Relaxed structures from a DFT study of the intrinsic stacking fault on (111) in a random zinc-blende InP0.25As0.75 alloy

They can include metastable forms and reference structures, such as a clean host or a free molecule. Learned potentials proposed many of the starting structures, and made any amorphous part.

The alloy (54 As, 72 In and 18 P atoms), relaxed in r2SCAN:
144
Lattice="12.8526 -7.4205 0 0 14.8409 0 -2.1421 1.2367 21.008" pbc="T T T"
In 2.142 -1.23 0.439
In 10.706 -1.241 0.442
In 0.011 2.476 0.44
In 4.363 2.518 0.436
In 12.774 2.507 0.44
In 2.136 6.201 0.447
In 6.478 6.154 0.416
In 8.577 9.812 0.438
In 4.266 9.885 0.437
In 6.44 -1.24 0.512
In 8.573 2.528 0.483
In 10.661 6.15 0.487
As 2.14 -1.237 3.078
P 6.433 -1.215 3.088
As 10.682 -1.219 3.081
As -0.013 2.46 3.083
As 4.333 2.473 3.086
P 8.569 2.492 3.08
As 2.14 6.18 3.088
As 6.471 6.161 3.074
P 10.686 6.157 3.083
As -0.053 9.917 3.088
As 4.296 9.911 3.08
As 8.569 9.867 3.087
In 6.446 -3.645 3.935
In 4.318 -0.022 3.94
In 8.52 0.049 3.909
In 4.313 7.415 3.937
In -0.057 14.797 3.925
In 10.697 -3.699 3.965
In 2.154 3.682 3.959
In 6.489 3.69 4.002
In 10.641 3.738 3.98
In -0.013 7.43 3.958
In 8.618 7.386 4.001
In 2.127 11.123 3.952
As 6.444 -3.703 6.578
As 10.685 -3.717 6.604
As 4.288 0.02 6.584
As 8.56 0.034 6.554
As 2.158 3.69 6.597
P 6.474 3.722 6.581
P 10.665 3.739 6.562
As -0.012 7.431 6.59
As 4.319 7.401 6.569
P 8.584 7.373 6.578
As 2.128 11.134 6.588
As -0.032 14.819 6.568
In 6.432 1.301 7.446
In 10.697 1.315 7.414
In 4.352 4.907 7.421
In 6.497 8.627 7.404
In 10.658 8.619 7.445
In -0.069 12.331 7.434
In 4.289 -2.465 7.471
In 8.562 -2.434 7.512
In 2.114 1.21 7.505
In -0.001 4.938 7.467
In 8.569 4.945 7.457
In 2.162 8.645 7.451
P 8.567 4.943 10.041
As 6.463 8.653 10.045
P 8.568 -2.457 10.088
As 4.302 -2.448 10.11
P 2.132 1.22 10.084
As 6.431 1.237 10.086
As 10.686 1.252 10.055
As -0.01 4.923 10.103
As 4.302 4.925 10.061
As 10.715 8.648 10.084
As 2.141 8.66 10.086
As -0.014 12.377 10.077
In 8.584 -4.889 10.926
In 10.667 -1.244 10.938
In 4.237 2.434 10.926
In 8.559 2.537 10.944
In 6.479 6.156 10.915
In 10.647 6.15 10.938
In 4.305 9.889 10.94
In 2.135 -1.194 10.973
In 6.489 -1.249 10.994
In 0.046 2.429 10.978
In 2.149 6.178 10.953
In -0.019 9.896 10.969
P 2.145 -1.215 13.547
As 8.579 -4.925 13.564
P 6.428 -1.239 13.574
As 10.692 -1.235 13.581
As 4.264 2.44 13.563
P 0.024 2.454 13.554
As 8.561 2.464 13.589
As 2.131 6.174 13.594
As 6.432 6.182 13.555
As 10.722 6.188 13.58
As -0.021 9.914 13.609
As 4.289 9.917 13.576
In 6.436 -3.659 14.44
In 10.779 -3.742 14.406
In 4.287 -0.065 14.39
In 0.054 0.026 14.399
In 2.107 3.673 14.44
In 2.135 11.202 14.407
In 8.511 -0.031 14.483
In 6.407 3.705 14.455
In 10.683 3.725 14.53
In -0.011 7.428 14.495
In 4.289 7.425 14.463
In 8.569 7.431 14.456
As 10.728 -3.686 17.045
As 4.305 -0.014 17.035
As 2.118 11.131 17.047
As 0 14.831 17.043
As 6.434 -3.705 17.081
P 8.58 0.015 17.057
As 2.145 3.721 17.081
As 6.45 3.7 17.096
P 10.684 3.692 17.1
P -0.033 7.437 17.064
As 4.284 7.415 17.104
As 8.57 7.401 17.097
In 10.714 -6.167 17.947
In 8.579 -2.411 17.91
In 2.155 1.225 17.947
In 6.472 1.202 17.939
In 10.7 1.237 17.885
In 0.004 5.013 17.928
In 2.081 8.634 17.91
In -0.061 12.335 17.917
In 4.305 4.932 18.015
In 8.606 4.919 18.017
In 6.436 8.657 18.02
In 4.269 12.363 17.961
As 10.696 1.256 20.541
As 8.561 -2.485 20.556
As 2.167 1.249 20.591
As 6.422 1.268 20.593
As 0.029 4.955 20.572
P 4.329 4.957 20.595
P 8.533 4.966 20.605
As 2.164 8.637 20.56
P 6.439 8.62 20.599
As 10.674 8.639 20.593
As -0.037 12.362 20.562
As 4.296 12.356 20.603

The alloy (54 As, 72 In and 18 P atoms), relaxed in r2SCAN:
144
Lattice="12.8526 -7.4205 0 0 14.8409 0 0 -2.4735 21.008" pbc="T T T"
In 2.14 -1.227 0.446
In 0.012 2.477 0.432
In 4.356 2.513 0.425
In 8.585 2.517 0.412
In 10.668 6.148 0.413
In 6.471 6.161 0.398
In 4.262 9.881 0.432
In 6.452 -1.24 0.458
In 10.706 -1.23 0.537
In 12.776 2.501 0.515
In 2.127 6.21 0.458
In 8.574 9.823 0.488
P 8.574 -4.94 3.07
As 12.828 -4.928 3.073
As 2.128 -1.251 3.088
As 6.47 -1.248 3.102
P 10.711 -1.229 3.118
As 4.299 2.47 3.071
As 8.61 2.458 3.071
P 12.821 2.456 3.102
As 2.097 6.21 3.102
As 6.448 6.198 3.051
As 10.702 6.163 3.07
As 4.274 9.891 3.073
In 6.46 -3.748 3.936
In 10.659 -3.68 3.914
In 2.14 3.714 3.946
In 6.459 3.712 3.942
In 4.283 7.41 3.946
In 8.585 7.48 3.94
In 2.085 11.089 3.935
In 12.833 -7.409 3.954
In 4.296 -0.025 3.959
In 8.625 -0.017 4
In 12.787 0.031 3.987
In 10.75 3.688 4.005
As 12.825 -7.429 6.596
As 6.431 -3.696 6.581
As 10.7 -3.684 6.558
As 4.299 -0.018 6.597
P 8.614 0.015 6.58
P 12.809 0.03 6.566
As 2.134 3.717 6.582
As 6.461 3.694 6.573
P 10.723 3.667 6.581
As 4.277 7.421 6.584
As 8.585 7.425 6.581
As 2.111 11.109 6.575
In 8.572 -2.409 7.442
In 12.841 -2.399 7.406
In 6.492 1.199 7.423
In 8.637 4.918 7.412
In 12.799 4.911 7.446
In 2.079 8.619 7.433
In 10.704 -6.149 7.516
In 4.26 -2.499 7.503
In 2.138 1.226 7.464
In 10.71 1.237 7.456
In 4.303 4.935 7.451
In 6.433 8.664 7.477
As 12.827 -2.456 10.049
P 10.707 1.236 10.039
P 10.708 -6.166 10.09
P 4.273 -2.486 10.084
As 8.57 -2.469 10.082
As 2.13 1.215 10.1
As 6.44 1.22 10.063
As 8.601 4.947 10.052
As 4.281 4.954 10.086
As 2.127 8.67 10.076
As 6.443 8.686 10.114
As 0.002 12.362 10.085
In 12.808 -4.951 10.933
In 6.378 -1.273 10.927
In 10.7 -1.171 10.941
In 8.619 2.448 10.917
In 12.787 2.442 10.937
In 6.444 6.183 10.946
In 10.725 6.243 10.929
In 8.63 -4.954 10.994
In 2.185 -1.278 10.979
In 4.287 2.472 10.954
In 2.121 6.187 10.966
In 4.277 9.94 10.972
P 4.29 9.913 13.545
P 8.574 -4.949 13.573
As 12.839 -4.948 13.576
P 2.164 -1.26 13.557
As 6.408 -1.275 13.564
As 10.705 -1.251 13.588
As 4.273 2.463 13.596
As 8.576 2.466 13.556
As 2.126 6.199 13.605
As 6.433 6.207 13.582
As 10.725 6.2 13.567
As 0.011 9.892 13.58
In 6.431 -3.78 14.393
In 0.067 -0.031 14.41
In 4.249 -0.04 14.436
In 4.277 7.491 14.41
In 8.585 7.473 14.437
In 2.197 11.15 14.395
In 10.661 -3.747 14.48
In 8.551 -0.01 14.457
In 12.83 0.007 14.525
In 2.129 3.717 14.499
In 6.433 3.712 14.461
In 10.711 3.716 14.461
As 6.448 -3.727 17.037
As 2.143 11.114 17.037
P 10.733 -3.7 17.053
As 0.009 0.036 17.05
As 4.282 0.013 17.076
As 8.594 -0.012 17.098
P 12.833 -0.026 17.095
P 2.099 3.732 17.07
As 6.424 3.709 17.102
As 10.709 3.693 17.102
As 4.254 7.425 17.051
As 8.582 7.434 17.078
In 10.715 -6.112 17.94
In 4.293 -2.484 17.937
In 8.627 -2.518 17.925
In 12.834 -2.471 17.909
In 2.143 1.308 17.929
In 4.217 4.925 17.904
In 2.075 8.623 17.933
In 0.011 12.39 17.929
In 6.443 1.225 18.006
In 10.763 1.201 18.004
In 8.573 4.959 18.019
In 6.414 8.645 17.959
As 10.695 -6.175 20.596
As 4.304 -2.464 20.579
As 8.59 -2.46 20.574
As 12.821 -2.449 20.575
P 6.467 1.248 20.584
P 10.703 1.242 20.588
As 2.169 1.256 20.572
As 4.294 4.926 20.551
P 8.575 4.929 20.598
As 12.83 4.937 20.569
As 2.092 8.648 20.584
As 6.439 8.633 20.6

The alloy (54 As, 72 In and 18 P atoms), relaxed in r2SCAN:
144
Lattice="12.8526 -7.4205 0 0 14.8409 0 2.1421 1.2367 21.0083" pbc="T T T"
In 6.442 -1.246 0.441
In 4.353 2.515 0.426
In 8.583 2.524 0.406
In 10.677 6.148 0.418
In 2.133 6.204 0.441
In 6.47 6.155 0.398
In 8.579 9.819 0.424
In 4.254 9.886 0.449
In 12.867 -4.95 0.45
In 10.705 -1.237 0.512
In 12.781 2.511 0.515
In 2.135 13.609 0.533
As 12.855 -4.959 3.096
As 6.428 -1.24 3.08
P 10.713 -1.215 3.088
As 4.28 2.467 3.073
As 8.608 2.473 3.063
P 12.837 2.488 3.103
As 2.109 6.21 3.079
As 6.435 6.171 3.052
As 10.745 6.157 3.075
As 4.238 9.913 3.094
As 8.591 9.898 3.07
P 2.128 13.585 3.115
In 10.727 -3.643 3.94
In 4.241 -0.032 3.934
In 8.6 -0.017 3.937
In 12.798 0.045 3.921
In 4.283 7.421 3.943
In 8.592 7.408 3.942
In 6.423 11.117 3.946
In 2.136 3.73 3.961
In 6.443 3.686 3.96
In 10.754 3.688 4.007
In 12.895 7.392 3.993
In 2.073 11.154 3.978
As 10.726 -3.702 6.582
As 4.257 -0.017 6.574
As 8.573 0.023 6.583
As 12.843 0.031 6.564
As 2.121 3.705 6.602
As 6.445 3.693 6.597
P 10.752 3.722 6.584
As 4.279 7.427 6.579
As 8.6 7.4 6.573
P 12.864 7.375 6.573
As 6.417 11.133 6.584
P 2.097 11.157 6.56
In 2.087 1.2 7.441
In 8.634 4.908 7.43
In 10.778 8.627 7.405
In 2.134 8.732 7.408
In 4.218 12.33 7.427
In 8.573 -2.462 7.473
In 12.847 -2.438 7.514
In 6.402 1.214 7.509
In 10.715 1.301 7.451
In 4.286 4.938 7.468
In 12.852 4.945 7.452
In 6.445 8.646 7.452
P 12.847 4.943 10.036
As 2.115 8.67 10.05
As 10.74 8.654 10.046
P 12.848 -2.459 10.09
As 8.583 -2.446 10.111
As 2.142 1.227 10.081
P 6.413 1.221 10.088
As 10.71 1.238 10.09
As 4.271 4.923 10.103
As 8.581 4.927 10.069
As 6.421 8.66 10.087
As 4.266 12.376 10.072
In 12.864 -4.891 10.926
In 8.518 2.435 10.932
In 12.842 2.538 10.942
In 2.096 6.176 10.935
In 10.761 6.157 10.917
In 8.584 9.891 10.942
In 2.075 13.57 10.934
In 6.416 -1.194 10.971
In 10.77 -1.248 10.997
In 4.325 2.428 10.977
In 6.427 6.179 10.959
In 4.261 9.895 10.965
P 6.434 -1.215 13.544
As 12.869 -4.927 13.563
P 10.716 -1.236 13.577
As 8.553 2.44 13.568
P 4.309 2.452 13.554
As 12.852 2.466 13.589
As 2.13 6.185 13.578
As 6.416 6.175 13.599
As 10.723 6.183 13.557
As 4.269 9.911 13.603
As 8.577 9.921 13.579
As 2.157 13.606 13.577
In 10.729 -3.656 14.44
In 8.572 -0.065 14.396
In 4.341 0.022 14.392
In 2.212 3.678 14.407
In 6.392 3.67 14.439
In 6.418 11.204 14.408
In 12.804 -0.031 14.478
In 10.697 3.706 14.456
In 4.272 7.43 14.502
In 8.576 7.426 14.457
In 12.86 7.432 14.462
In 2.125 11.143 14.529
As 4.283 -0.018 17.034
As 8.582 -0.013 17.042
As 2.154 3.736 17.046
As 6.388 11.134 17.048
As 10.724 -3.699 17.081
P 12.875 0.013 17.051
As 6.422 3.716 17.079
As 10.737 3.699 17.097
P 4.242 7.441 17.073
As 8.564 7.418 17.097
As 12.86 7.404 17.103
P 2.127 11.108 17.099
In 8.547 -2.487 17.949
In 12.866 -2.404 17.924
In 10.766 1.192 17.923
In 2.16 1.255 17.945
In 4.283 5.015 17.927
In 6.36 8.637 17.905
In 2.125 8.662 17.911
In 4.217 12.341 17.944
In 6.423 1.222 17.954
In 8.582 4.933 18.001
In 12.906 4.912 18.004
In 10.717 8.66 18.01
As 8.569 -2.503 20.586
As 12.853 -2.471 20.576
As 2.135 1.22 20.59
As 6.424 1.241 20.6
As 10.726 1.252 20.571
As 4.307 4.959 20.569
P 8.604 4.955 20.578
P 12.846 4.953 20.586
As 6.441 8.644 20.553
P 10.72 8.622 20.587
As 2.114 8.688 20.575
As 4.236 12.375 20.599

The alloy (54 As, 72 In and 18 P atoms), relaxed in r2SCAN:
144
Lattice="12.8526 -7.4205 0 0 14.8409 0 0 -2.4735 21.0081" pbc="T T T"
In 4.275 -2.477 0.423
In 12.85 -2.455 0.446
In 2.126 1.232 0.426
In 6.446 1.294 0.417
In 4.347 4.92 0.413
In 8.583 4.94 0.385
In 2.142 8.641 0.432
In 6.477 8.618 0.408
In 10.653 8.63 0.392
In 8.574 -2.447 0.522
In 10.715 1.295 0.506
In 12.786 4.91 0.504
As 10.7 -6.183 3.038
As 8.613 4.928 3.045
As 4.279 -2.476 3.061
P 8.576 -2.441 3.101
As 12.823 -2.443 3.089
As 2.124 1.217 3.071
As 6.466 1.22 3.067
P 10.714 1.247 3.098
As 4.294 4.944 3.058
P 12.821 4.922 3.088
As 2.108 8.666 3.078
As 6.443 8.672 3.057
In 12.823 -7.48 3.929
In 6.467 -3.67 3.935
In 10.66 -3.699 3.929
In 4.295 0 3.946
In 2.127 3.71 3.942
In 6.452 3.706 3.938
In 4.282 7.437 3.94
In 2.098 11.164 3.929
In 8.633 -0.009 3.973
In 12.799 0.039 3.995
In 10.75 3.669 3.983
In 8.576 7.408 3.952
As 12.823 -7.439 6.581
As 6.429 -3.681 6.586
As 10.704 -3.69 6.577
As 4.302 -0.015 6.593
P 8.616 0.013 6.565
P 12.812 0.029 6.579
As 2.133 3.72 6.583
As 6.461 3.693 6.576
P 10.721 3.663 6.572
As 4.273 7.428 6.584
As 8.584 7.41 6.597
As 2.115 11.125 6.578
In 8.576 -2.406 7.444
In 12.843 -2.399 7.419
In 6.496 1.197 7.419
In 4.303 4.938 7.449
In 8.638 4.906 7.425
In 12.794 4.908 7.447
In 2.079 8.63 7.432
In 10.706 -6.161 7.517
In 4.26 -2.489 7.516
In 2.135 1.223 7.452
In 10.708 1.235 7.451
In 6.432 8.67 7.467
P 10.705 1.233 10.036
P 10.71 -6.174 10.092
P 4.274 -2.484 10.094
As 8.571 -2.469 10.084
As 12.828 -2.46 10.06
As 2.126 1.211 10.09
As 6.443 1.216 10.06
As 8.602 4.938 10.062
As 4.28 4.953 10.083
As 2.129 8.671 10.076
As 6.443 8.687 10.106
As 0 12.358 10.085
In 12.809 -4.957 10.938
In 6.381 -1.273 10.933
In 10.7 -1.171 10.944
In 8.619 2.44 10.924
In 12.786 2.439 10.935
In 4.285 2.468 10.942
In 6.443 6.184 10.941
In 10.724 6.238 10.936
In 8.631 -4.957 10.989
In 2.182 -1.279 10.978
In 2.123 6.189 10.969
In 4.279 9.94 10.975
P 4.293 9.919 13.549
P 8.573 -4.946 13.568
As 12.839 -4.948 13.581
P 2.162 -1.254 13.555
As 6.411 -1.266 13.57
As 10.706 -1.244 13.59
As 4.27 2.467 13.583
As 8.576 2.468 13.562
As 2.129 6.206 13.608
As 6.431 6.212 13.577
As 10.724 6.202 13.573
As 0.012 9.897 13.576
In 6.434 -3.773 14.395
In 0.066 -0.032 14.418
In 4.247 -0.034 14.432
In 4.279 7.497 14.416
In 8.582 7.476 14.435
In 2.197 11.156 14.392
In 10.658 -3.742 14.475
In 8.554 -0.006 14.469
In 12.832 0.014 14.525
In 2.131 3.72 14.496
In 6.428 3.715 14.452
In 10.714 3.715 14.465
As 6.452 -3.72 17.041
P 10.73 -3.701 17.048
As 2.142 11.114 17.034
As 0.005 0.02 17.06
As 4.278 0.015 17.072
As 8.596 -0.013 17.111
P 12.837 -0.025 17.095
P 2.105 3.726 17.068
As 6.418 3.701 17.091
As 10.709 3.679 17.107
As 4.261 7.426 17.059
As 8.578 7.428 17.075
In 10.712 -6.115 17.923
In 4.289 -2.48 17.927
In 8.632 -2.516 17.936
In 12.839 -2.474 17.888
In 2.136 1.301 17.926
In 4.221 4.924 17.901
In 2.079 8.627 17.928
In 0.007 12.371 17.94
In 6.438 1.221 18.002
In 10.768 1.192 18.018
In 8.567 4.946 17.996
In 6.421 8.655 17.958
As 12.825 -2.452 20.54
As 4.298 4.934 20.542
As 10.696 -6.175 20.568
As 4.299 -2.458 20.559
As 8.595 -2.455 20.583
P 6.46 1.249 20.573
P 10.703 1.232 20.599
As 2.154 1.252 20.563
P 8.566 4.912 20.563
As 12.829 4.913 20.577
As 2.101 8.66 20.571
As 6.449 8.653 20.592

The alloy (54 As, 72 In and 18 P atoms), relaxed in r2SCAN:
144
Lattice="12.8526 -7.4205 0 0 14.8409 0 2.1421 1.2367 21.0084" pbc="T T T"
In 12.85 -2.463 0.424
In 2.119 1.23 0.441
In 6.437 1.299 0.395
In 4.344 4.917 0.42
In 8.581 4.935 0.384
In 6.476 8.614 0.402
In 10.662 8.625 0.415
In 2.148 8.652 0.433
In 4.269 12.361 0.443
In 8.576 -2.453 0.505
In 10.713 1.303 0.49
In 12.793 4.912 0.519
As 6.455 1.229 3.04
As 8.605 4.915 3.044
As 6.441 8.668 3.048
As 12.825 -2.454 3.062
P 8.582 -2.447 3.082
As 2.116 1.22 3.089
P 10.711 1.259 3.076
As 4.291 4.936 3.067
P 12.832 4.925 3.109
As 2.118 8.684 3.078
As 10.715 8.652 3.066
As 4.271 12.363 3.087
In 10.667 -3.689 3.934
In 4.3 0.012 3.942
In 8.622 -0.005 3.913
In 12.8 0.031 3.928
In 4.281 7.432 3.937
In 8.571 7.398 3.933
In 6.478 11.167 3.923
In 2.117 3.717 3.957
In 6.447 3.696 3.956
In 10.753 3.676 3.984
In 12.836 7.352 3.988
In 2.093 11.165 3.993
As 10.719 -3.714 6.584
As 4.27 -0.008 6.587
As 8.574 0.023 6.57
As 12.844 0.029 6.576
As 2.114 3.705 6.602
As 6.444 3.692 6.601
P 10.751 3.718 6.573
As 4.275 7.433 6.58
As 8.596 7.394 6.572
P 12.854 7.367 6.575
As 6.426 11.139 6.57
P 2.104 11.161 6.579
In 2.083 1.196 7.431
In 10.712 1.3 7.447
In 8.635 4.904 7.429
In 10.771 8.619 7.415
In 2.134 8.734 7.419
In 6.446 8.651 7.443
In 4.23 12.335 7.428
In 8.576 -2.459 7.474
In 12.839 -2.442 7.515
In 6.413 1.218 7.521
In 4.283 4.941 7.463
In 12.848 4.94 7.453
P 12.847 4.941 10.036
P 12.848 -2.462 10.091
As 8.585 -2.442 10.111
As 2.142 1.227 10.073
P 6.421 1.225 10.098
As 10.712 1.24 10.086
As 4.271 4.924 10.098
As 8.585 4.927 10.068
As 2.119 8.672 10.06
As 6.422 8.666 10.079
As 10.741 8.651 10.054
As 4.274 12.379 10.073
In 12.866 -4.894 10.929
In 8.524 2.438 10.94
In 12.842 2.537 10.945
In 2.096 6.174 10.937
In 6.429 6.183 10.948
In 10.763 6.154 10.922
In 8.584 9.894 10.94
In 2.077 13.57 10.928
In 6.42 -1.192 10.978
In 10.772 -1.246 10.995
In 4.324 2.429 10.973
In 4.266 9.899 10.97
As 12.863 -4.932 13.567
P 6.432 -1.216 13.551
P 10.713 -1.238 13.574
As 8.552 2.44 13.575
P 4.302 2.452 13.55
As 12.846 2.463 13.591
As 2.125 6.178 13.581
As 6.412 6.174 13.588
As 10.717 6.176 13.561
As 4.269 9.911 13.609
As 8.57 9.919 13.576
As 2.152 13.604 13.571
In 10.722 -3.659 14.435
In 8.573 -0.066 14.399
In 4.336 0.022 14.39
In 2.206 3.673 14.415
In 6.387 3.672 14.431
In 6.419 11.204 14.418
In 12.8 -0.034 14.478
In 10.696 3.703 14.47
In 4.271 7.426 14.497
In 8.571 7.425 14.454
In 12.855 7.425 14.462
In 2.119 11.142 14.524
As 4.283 -0.012 17.032
As 8.594 -0.005 17.044
As 10.719 -3.7 17.076
P 12.876 0.012 17.051
As 2.151 3.732 17.057
As 6.423 3.725 17.07
As 10.743 3.704 17.113
P 4.249 7.437 17.068
As 8.565 7.42 17.093
As 12.854 7.396 17.104
P 2.129 11.111 17.094
As 6.403 11.138 17.061
In 12.856 -2.407 17.918
In 2.151 1.244 17.944
In 6.429 1.231 17.932
In 10.776 1.198 17.933
In 4.283 5.011 17.924
In 6.364 8.635 17.903
In 2.133 8.662 17.89
In 4.222 12.343 17.926
In 8.561 -2.472 17.96
In 8.581 4.938 17.995
In 12.915 4.911 18.018
In 10.715 8.661 18.003
As 6.438 8.64 20.544
As 2.12 8.681 20.541
As 8.583 -2.479 20.594
As 12.838 -2.477 20.561
As 2.119 1.2 20.583
As 6.431 1.247 20.565
As 10.735 1.255 20.578
As 4.3 4.954 20.56
P 8.598 4.964 20.564
P 12.851 4.952 20.598
P 10.715 8.621 20.572
As 4.242 12.376 20.57

The alloy (54 As, 72 In and 18 P atoms), relaxed in r2SCAN:
144
Lattice="12.8526 -7.4205 0 0 14.8409 0 -2.1421 1.2367 21.008" pbc="T T T"
In 2.126 1.232 0.416
In 6.44 1.306 0.419
In 4.352 4.913 0.433
In 8.576 4.941 0.399
In -0.002 4.954 0.435
In 2.151 8.643 0.414
In 6.484 8.612 0.423
In 10.648 8.624 0.417
In 4.278 12.366 0.432
In 8.575 -2.454 0.497
In 10.714 1.303 0.488
In 12.787 4.909 0.5
As 4.285 -2.469 3.074
P 8.579 -2.448 3.071
As 2.123 1.22 3.058
As 6.456 1.244 3.071
P 10.713 1.261 3.073
As 4.303 4.929 3.083
As 8.596 4.929 3.065
As -0.029 4.958 3.075
As 10.689 8.65 3.069
As 2.121 8.671 3.055
As 6.457 8.665 3.074
P -0.031 12.34 3.083
In 6.481 -3.668 3.931
In 10.653 -3.692 3.937
In 4.29 0.016 3.949
In 8.628 -0.013 3.906
In 4.282 7.433 3.931
In -0.05 7.454 3.922
In 2.098 11.162 3.924
In -0.018 14.779 3.922
In 2.124 3.702 3.954
In 6.456 3.708 4.02
In 10.743 3.68 3.98
In 8.573 7.393 4.014
As 6.452 -3.707 6.582
As 10.676 -3.719 6.587
As 4.283 0.031 6.596
As 8.58 0.02 6.56
As 2.152 3.693 6.599
P 6.467 3.727 6.598
P 10.685 3.726 6.569
As -0.018 7.435 6.568
As 4.311 7.406 6.571
P 8.572 7.372 6.593
As 2.125 11.143 6.572
As -0.024 14.817 6.573
In 6.442 1.296 7.434
In 10.706 1.309 7.435
In 4.342 4.913 7.429
In 8.578 4.938 7.448
In 6.488 8.627 7.42
In 10.657 8.618 7.432
In 2.152 8.653 7.437
In -0.062 12.332 7.448
In 4.29 -2.463 7.457
In 8.565 -2.441 7.527
In 2.111 1.217 7.52
In -0.011 4.943 7.451
P 8.569 4.94 10.034
P 8.567 -2.46 10.099
As 4.3 -2.446 10.099
P 2.13 1.225 10.097
As 6.433 1.237 10.077
As 10.687 1.251 10.072
As -0.017 4.925 10.09
As 4.296 4.929 10.067
As 10.714 8.649 10.074
As 2.134 8.666 10.074
As 6.455 8.654 10.058
As -0.013 12.38 10.088
In 8.584 -4.894 10.93
In 10.667 -1.247 10.945
In 4.242 2.435 10.926
In 8.557 2.538 10.948
In 2.139 6.183 10.945
In 6.48 6.152 10.914
In 10.644 6.153 10.936
In 4.296 9.894 10.939
In 2.14 -1.192 10.977
In 6.485 -1.248 10.991
In 0.039 2.434 10.977
In -0.017 9.897 10.976
As 8.585 -4.932 13.568
P 2.153 -1.216 13.551
P 6.431 -1.24 13.57
As 10.699 -1.241 13.588
As 4.272 2.438 13.565
P 0.022 2.453 13.553
As 8.565 2.463 13.593
As 2.13 6.175 13.585
As 6.438 6.175 13.555
As 10.724 6.185 13.577
As -0.012 9.912 13.614
As 4.289 9.919 13.575
In 6.442 -3.66 14.433
In 10.778 -3.747 14.418
In 4.293 -0.066 14.397
In 0.056 0.024 14.391
In 2.109 3.673 14.428
In 4.29 7.423 14.448
In 2.139 11.204 14.42
In 8.516 -0.035 14.479
In 6.412 3.702 14.466
In 10.69 3.722 14.528
In -0.008 7.428 14.502
In 8.572 7.425 14.463
As 4.307 -0.008 17.043
As -0.004 14.832 17.034
As 6.432 -3.702 17.074
As 10.717 -3.688 17.06
P 8.584 0.012 17.052
As 2.137 3.727 17.068
As 6.45 3.703 17.109
P 10.691 3.691 17.098
P -0.037 7.44 17.072
As 4.277 7.416 17.088
As 8.564 7.396 17.104
As 2.115 11.136 17.062
In 10.712 -6.175 17.944
In 8.569 -2.407 17.919
In 2.146 1.232 17.927
In 6.485 1.2 17.936
In 10.695 1.239 17.888
In -0.003 5.014 17.924
In 2.082 8.634 17.907
In -0.065 12.344 17.925
In 4.293 4.938 17.999
In 8.62 4.91 18.016
In 6.424 8.66 18.001
In 4.274 12.365 17.958
As 10.685 1.254 20.539
As 2.166 8.635 20.549
As 8.555 -2.478 20.561
As 2.159 1.252 20.559
As 6.446 1.259 20.583
As 0.021 4.962 20.56
P 4.318 4.964 20.57
P 8.555 4.952 20.597
P 6.426 8.619 20.569
As 10.681 8.625 20.582
As -0.038 12.375 20.567
As 4.302 12.354 20.592
